Relaxed surfaces of AgAlO2 (P63/mmc)

Miller indices refer to the conventional cell with roughly a = 2.9 Å, c = 12.2 Å. A slab's termination, or an adsorbate's site, needn't be the most stable one. Unless it was free, the lattice is the bulk crystal's, which may come from another functional.

A (10-10) slab (10 Ag, 10 Al and 20 O atoms), relaxed in r2SCAN+rVV10:
40
Lattice="2.8699 0 0 0 12.2325 0 0 0 25.9984" pbc="T T F"
Ag 0 9.174 7.078
O 0 7.072 7.237
O 0 11.277 7.237
Al 1.435 6.332 8.073
Al 1.435 12.016 8.073
O 0 0.938 8.768
Ag 0 3.058 8.767
O 0 5.178 8.768
Ag 1.435 9.174 9.662
O 1.435 7.076 9.752
O 1.435 11.273 9.752
Al 0 0.024 10.521
Al 0 6.092 10.521
O 1.435 0.968 11.33
Ag 1.435 3.058 11.308
O 1.435 5.148 11.33
O 0 7.062 12.176
Ag 0 9.174 12.171
O 0 11.287 12.176
Al 1.435 0 12.999
Al 1.435 6.116 12.999
O 0 0.945 13.822
Ag 0 3.058 13.827
O 0 5.171 13.822
O 1.435 7.085 14.668
Ag 1.435 9.174 14.69
O 1.435 11.264 14.668
Al 0 6.141 15.477
Al 0 12.208 15.477
O 1.435 0.96 16.247
O 1.435 5.156 16.247
Ag 1.435 3.058 16.336
O 0 7.054 17.23
Ag 0 9.174 17.231
O 0 11.294 17.23
Al 1.435 0.216 17.925
Al 1.435 5.9 17.925
O 0 0.955 18.761
O 0 5.161 18.761
Ag 0 3.058 18.921

A (10-10) slab (16 Ag, 16 Al and 32 O atoms), relaxed in r2SCAN+rVV10 with the first 22 atoms held:
64
Lattice="2.8699 0 0 0 12.2325 0 0 0 33.4545" pbc="T T F"
O 0 0.955 13.828
Ag 0 3.058 13.828
O 0 5.161 13.828
O 1.435 7.071 14.656
Ag 1.435 9.174 14.656
O 1.435 11.278 14.656
Al 0 0 15.485
Al 0 6.116 15.485
O 1.435 0.955 16.313
Ag 1.435 3.058 16.313
O 1.435 5.161 16.313
O 0 7.071 17.141
Ag 0 9.174 17.141
O 0 11.278 17.141
Al 1.435 0 17.97
Al 1.435 6.116 17.97
O 0 0.955 18.798
Ag 0 3.058 18.798
O 0 5.161 18.798
O 1.435 7.071 19.627
Ag 1.435 9.174 19.627
O 1.435 11.278 19.627
Ag 0 9.174 7.075
O 0 7.071 7.238
O 0 11.277 7.238
Al 1.435 6.332 8.074
Al 1.435 12.017 8.074
O 0 0.938 8.77
Ag 0 3.058 8.769
O 0 5.178 8.77
Ag 1.435 9.174 9.656
O 1.435 7.076 9.752
O 1.435 11.273 9.752
Al 0 0.025 10.523
Al 0 6.091 10.523
O 1.435 0.969 11.333
Ag 1.435 3.058 11.309
O 1.435 5.147 11.333
O 0 7.059 12.176
Ag 0 9.174 12.158
O 0 11.289 12.176
Al 1.435 6.118 13.003
Al 1.435 12.231 13.003
Al 0 0.001 20.452
Al 0 6.115 20.452
O 1.435 0.943 21.279
Ag 1.435 3.058 21.297
O 1.435 5.173 21.279
O 0 7.085 22.121
Ag 0 9.174 22.145
O 0 11.264 22.121
Al 1.435 6.141 22.932
Al 1.435 12.207 22.932
O 0 0.96 23.703
O 0 5.157 23.703
Ag 0 3.058 23.798
O 1.435 7.054 24.685
Ag 1.435 9.174 24.686
O 1.435 11.294 24.685
Al 0 0.216 25.38
Al 0 5.9 25.38
O 1.435 0.955 26.216
O 1.435 5.161 26.216
Ag 1.435 3.058 26.379
